Relaxed structures: CsZn2I5

In CsZn2I5, every Cs atom was replaced by K, Rb or Tl. Each began in the structure of CsZn2I5, and the atoms and the lattice relaxed within its symmetry.

CsZn2I5 (C2), relaxed in HSE06 (our DFT code):
{"group": "C2", "cell": {"a": 12.821, "b": 6.483, "c": 8.787, "beta": 98.05}, "sites": [["Cs", "2a", 0, 0.9934, 0], ["I", "2b", 0, 0.9218, 0.5], ["I", "4c", 0.1591, 0.5028, 0.8542], ["I", "4c", 0.1757, 0.4384, 0.3536], ["Zn", "4c", 0.163, 0.6751, 0.5931]]}

CsZn2I5 (C2), relaxed in AM05 (SIESTA):
{"group": "C2", "cell": {"a": 12.732, "b": 6.52, "c": 8.781, "beta": 98.33}, "sites": [["Cs", "2a", 0, 0.9816, 0], ["I", "2b", 0, 0.93, 0.5], ["I", "4c", 0.1615, 0.5037, 0.8566], ["I", "4c", 0.1725, 0.4386, 0.3499], ["Zn", "4c", 0.1627, 0.6758, 0.592]]}

KZn2I5 (C2), unstable to distortion according to a learned potential, relaxed in PBEsol (our DFT code):
{"group": "C2", "cell": {"a": 13.055, "b": 5.811, "c": 8.349, "beta": 96.0}, "sites": [["I", "2b", 0, 0.9574, 0.5], ["I", "4c", 0.1312, 0.4844, 0.858], ["I", "4c", 0.1842, 0.4449, 0.3351], ["K", "2a", 0, 0.9751, 0], ["Zn", "4c", 0.1541, 0.6784, 0.5903]]}

KZn2I5 (C2), unstable to distortion according to a learned potential, relaxed in r2SCAN (our DFT code):
{"group": "C2", "cell": {"a": 13.268, "b": 5.925, "c": 8.513, "beta": 95.51}, "sites": [["I", "2b", 0, 0.9476, 0.5], ["I", "4c", 0.131, 0.4882, 0.8553], ["I", "4c", 0.1863, 0.4448, 0.3399], ["K", "2a", 0, 0.9801, 0], ["Zn", "4c", 0.1545, 0.6771, 0.5907]]}

KZn2I5 (C2), unstable to distortion according to a learned potential, relaxed in AM05 (SIESTA):
{"group": "C2", "cell": {"a": 13.349, "b": 6.084, "c": 8.641, "beta": 93.38}, "sites": [["I", "2b", 0, 0.944, 0.5], ["I", "4c", 0.1259, 0.4969, 0.8544], ["I", "4c", 0.1894, 0.4412, 0.3405], ["K", "2a", 0, 0.9768, 0], ["Zn", "4c", 0.1529, 0.6754, 0.5873]]}

RbZn2I5 (C2), relaxed in PBEsol (our DFT code):
{"group": "C2", "cell": {"a": 12.697, "b": 6.017, "c": 8.397, "beta": 98.44}, "sites": [["I", "2b", 0, 0.9516, 0.5], ["I", "4c", 0.1492, 0.486, 0.86], ["I", "4c", 0.1754, 0.445, 0.3385], ["Rb", "2a", 0, 0.9763, 0], ["Zn", "4c", 0.159, 0.679, 0.5934]]}

RbZn2I5 (C2), relaxed in r2SCAN (our DFT code):
{"group": "C2", "cell": {"a": 12.891, "b": 6.158, "c": 8.559, "beta": 97.72}, "sites": [["I", "2b", 0, 0.9411, 0.5], ["I", "4c", 0.1483, 0.4902, 0.8566], ["I", "4c", 0.1781, 0.4441, 0.3436], ["Rb", "2a", 0, 0.9833, 0], ["Zn", "4c", 0.1593, 0.6775, 0.5932]]}

RbZn2I5 (C2), relaxed in AM05 (SIESTA):
{"group": "C2", "cell": {"a": 12.973, "b": 6.331, "c": 8.688, "beta": 95.43}, "sites": [["I", "2b", 0, 0.9348, 0.5], ["I", "4c", 0.1426, 0.503, 0.8585], ["I", "4c", 0.1808, 0.4378, 0.3464], ["Rb", "2a", 0, 0.9839, 0], ["Zn", "4c", 0.1573, 0.6737, 0.5909]]}

TlZn2I5 (C2), unstable to distortion according to a learned potential, relaxed in PBEsol (our DFT code):
{"group": "C2", "cell": {"a": 12.966, "b": 5.782, "c": 8.263, "beta": 97.88}, "sites": [["I", "2b", 0, 0.9775, 0.5], ["I", "4c", 0.1365, 0.4768, 0.8536], ["I", "4c", 0.1795, 0.4656, 0.3313], ["Tl", "2a", 0, 0.8886, 0], ["Zn", "4c", 0.1564, 0.6985, 0.5926]]}

TlZn2I5 (C2), unstable to distortion according to a learned potential, relaxed in r2SCAN (our DFT code):
{"group": "C2", "cell": {"a": 13.051, "b": 6.049, "c": 8.444, "beta": 96.79}, "sites": [["I", "2b", 0, 0.9618, 0.5], ["I", "4c", 0.1383, 0.4886, 0.8516], ["I", "4c", 0.1817, 0.4631, 0.3388], ["Tl", "2a", 0, 0.889, 0], ["Zn", "4c", 0.1575, 0.6968, 0.592]]}

TlZn2I5 (C2), unstable to distortion according to a learned potential, relaxed in AM05 (SIESTA):
{"group": "C2", "cell": {"a": 13.244, "b": 6.288, "c": 8.568, "beta": 92.25}, "sites": [["I", "2b", 0, 0.9542, 0.5], ["I", "4c", 0.1247, 0.4953, 0.8437], ["I", "4c", 0.1912, 0.4603, 0.3393], ["Tl", "2a", 0, 0.8871, 0], ["Zn", "4c", 0.1545, 0.6976, 0.5844]]}

TlZn2I5 (C2), held on the lattice of CsZn2I5, relaxed in HSE06 (our DFT code):
{"group": "C2", "cell": {"a": 12.83, "b": 6.476, "c": 8.787, "beta": 98.38}, "sites": [["I", "2b", 0, 0.9484, 0.5], ["I", "4c", 0.1573, 0.5094, 0.8463], ["I", "4c", 0.1758, 0.4679, 0.3516], ["Tl", "2a", 0, 0.8364, 0], ["Zn", "4c", 0.1633, 0.7042, 0.5923]]}

TlZn2I5 (C2), held on the lattice of CsZn2I5, relaxed in PBEsol (our DFT code):
{"group": "C2", "cell": {"a": 12.603, "b": 6.127, "c": 8.468, "beta": 101.38}, "sites": [["I", "2b", 0, 0.976, 0.5], ["I", "4c", 0.1666, 0.4892, 0.85], ["I", "4c", 0.1678, 0.4787, 0.3387], ["Tl", "2a", 0, 0.8104, 0], ["Zn", "4c", 0.1637, 0.7128, 0.5956]]}

TlZn2I5 (C2), held on the lattice of CsZn2I5, relaxed in r2SCAN (our DFT code):
{"group": "C2", "cell": {"a": 12.808, "b": 6.282, "c": 8.646, "beta": 100.63}, "sites": [["I", "2b", 0, 0.9628, 0.5], ["I", "4c", 0.1626, 0.4975, 0.8477], ["I", "4c", 0.1718, 0.4739, 0.3441], ["Tl", "2a", 0, 0.8267, 0], ["Zn", "4c", 0.1636, 0.7078, 0.594]]}

TlZn2I5 (C2), held on the lattice of CsZn2I5, relaxed in AM05 (SIESTA):
{"group": "C2", "cell": {"a": 12.73, "b": 6.522, "c": 8.778, "beta": 98.23}, "sites": [["I", "2b", 0, 0.9553, 0.5], ["I", "4c", 0.159, 0.5092, 0.8489], ["I", "4c", 0.1722, 0.4658, 0.3495], ["Tl", "2a", 0, 0.833, 0], ["Zn", "4c", 0.1627, 0.7048, 0.5918]]}
